Relaxed structures from a DFT study of Ga on Hf's site next to interstitial H in HfZrO4 (Pc); polar orthorhombic phase, Hf and Zr in alternate (001) planes

They can include metastable forms, forms that only their symmetry keeps from distorting, and reference structures, such as a clean host or a free molecule. Many lattices were held, and may come from another functional. Learned potentials proposed many of the starting structures, and made any amorphous part.

A supercell with the defect (1 Ga, 1 H, 23 Hf, 96 O and 24 Zr atoms), relaxed in r2SCAN:
145
Lattice="-5.2731 -10.1022 5.0861 -5.25 5.0511 -10.1482 5.2808 -5.0511 -10.1641" pbc="T T T"
Zr -0.121 -1.202 -17.772
O -1.459 -4.886 -16.507
O -1.389 0.188 -16.479
O -0.711 -2.217 -15.967
Hf 0.208 -3.904 -15.258
Hf -2.445 -6.226 -15.237
Hf -2.427 -1.183 -15.242
O -3.801 -5.233 -13.965
O -1.155 -4.886 -13.983
O -3.803 -0.2 -13.977
O -1.169 0.172 -13.961
O -1.898 -7.244 -13.451
O -4.545 -7.918 -13.421
O -4.55 -2.885 -13.415
O 0.727 -2.92 -13.426
O -1.906 -2.181 -13.433
Zr -2.774 -8.913 -12.676
Zr -5.399 -6.231 -12.681
Zr -0.102 -6.237 -12.722
Zr -2.757 -3.867 -12.69
Zr 2.52 -3.905 -12.735
Zr -0.113 -1.21 -12.696
Zr -2.746 1.169 -12.706
O 1.254 -5.243 -11.451
O -4.036 -10.286 -11.397
O -1.399 -9.921 -11.402
O -4.021 -5.235 -11.402
O -1.377 -4.864 -11.424
O 3.88 -4.857 -11.397
O -4.007 -0.192 -11.433
O -1.379 0.193 -11.398
O -3.345 -7.903 -10.87
O -5.969 -7.247 -10.87
O -0.71 -7.246 -10.892
O -3.337 -2.858 -10.867
O 1.922 -2.856 -10.886
O -5.972 -2.186 -10.855
O -0.708 -2.202 -10.887
O -3.342 2.204 -10.907
Hf -2.449 -11.282 -10.152
Hf 0.177 -8.929 -10.161
Hf -2.434 -6.225 -10.17
Hf 2.83 -6.225 -10.16
Hf 0.208 -3.873 -10.174
Hf -2.433 -1.172 -10.163
Hf -5.056 1.171 -10.166
Hf -5.082 -8.93 -10.146
Hf -5.074 -3.869 -10.141
O -3.821 -10.295 -8.879
O -1.196 -9.913 -8.883
O -3.809 -5.239 -8.884
O 1.437 -5.234 -8.914
O -6.429 -4.863 -8.857
O -1.196 -4.85 -8.899
O 4.08 -4.862 -8.885
O -3.833 -0.195 -8.933
O -6.491 0.227 -8.917
O -1.19 0.183 -8.86
O -1.923 -12.286 -8.356
O 0.685 -7.923 -8.356
O -1.929 -7.213 -8.358
O -7.22 -2.17 -8.372
O -1.921 -2.174 -8.364
O -4.549 2.181 -8.383
O -4.558 -7.924 -8.346
O -7.163 -7.224 -8.336
O 3.321 -7.204 -8.339
O -4.545 -2.867 -8.329
O 0.698 -2.88 -8.343
Zr -2.756 -3.865 -7.665
Zr -5.471 -1.144 -7.696
Zr -0.149 -11.291 -7.614
Zr -2.778 -8.911 -7.613
Zr 2.464 -8.906 -7.623
Zr -5.395 -6.232 -7.579
Zr -0.148 -6.23 -7.621
Zr -8.034 -3.865 -7.595
Zr 2.49 -3.866 -7.621
Zr -0.171 -1.195 -7.566
Zr -2.787 1.128 -7.567
O -4.195 -0.106 -6.46
O -4.034 -10.282 -6.323
O 1.196 -10.28 -6.332
O -1.42 -9.905 -6.322
O -9.292 -5.228 -6.293
O 1.226 -5.236 -6.349
O -4.036 -5.103 -6.316
O -6.685 -4.875 -6.295
O -1.427 -4.829 -6.333
O -1.453 0.139 -6.26
H -3.934 -1.853 -5.957
O -0.72 -12.292 -5.79
O -3.378 -7.861 -5.817
O 1.893 -7.897 -5.802
O -5.974 -7.236 -5.768
O -0.729 -7.233 -5.803
O 1.931 -2.855 -5.796
O -8.618 -2.845 -5.793
O -5.955 -2.205 -5.818
O -3.362 2.209 -5.8
O -3.325 -2.592 -5.739
O -0.689 -2.192 -5.737
Hf 0.175 -13.973 -5.07
Hf -2.458 -11.282 -5.073
Hf -5.086 -8.939 -5.061
Hf 0.169 -8.922 -5.078
Hf -2.452 -6.211 -5.071
Hf 0.195 -3.88 -5.074
Hf -7.728 -6.251 -5.039
Hf -5.153 -3.893 -5.016
Ga -2.159 -1.185 -4.835
O -3.728 -0.228 -3.92
O -3.83 -10.288 -3.803
O -1.194 -9.915 -3.802
O -9.091 -5.227 -3.786
O -3.833 -5.235 -3.812
O -6.468 -4.883 -3.784
O -1.191 -4.866 -3.819
O -1.121 0.169 -3.752
O -1.933 -12.272 -3.266
O -4.559 -7.936 -3.267
O -1.934 -7.224 -3.278
O 0.729 -2.895 -3.271
O -7.205 -7.244 -3.244
O -4.574 -2.906 -3.243
O -1.89 -2.186 -3.183
Zr -2.783 -8.925 -2.531
Zr -5.424 -6.267 -2.515
Zr -0.145 -6.237 -2.544
Zr -2.782 -3.866 -2.522
Zr -0.095 -1.208 -2.486
O -1.402 -4.866 -1.269
O -4.042 -10.285 -1.24
O -1.405 -9.907 -1.238
O -4.049 -5.242 -1.249
O -3.368 -7.9 -0.727
O -5.994 -7.262 -0.707
O -3.357 -2.863 -0.695
O -0.712 -2.189 -0.681
Hf -2.444 -11.279 0.013
Hf -5.09 -8.938 0.018
Hf -2.483 -6.216 -0.021
O -3.8 -10.291 1.287
O -3.853 -5.24 1.269
O -4.573 -7.935 1.817
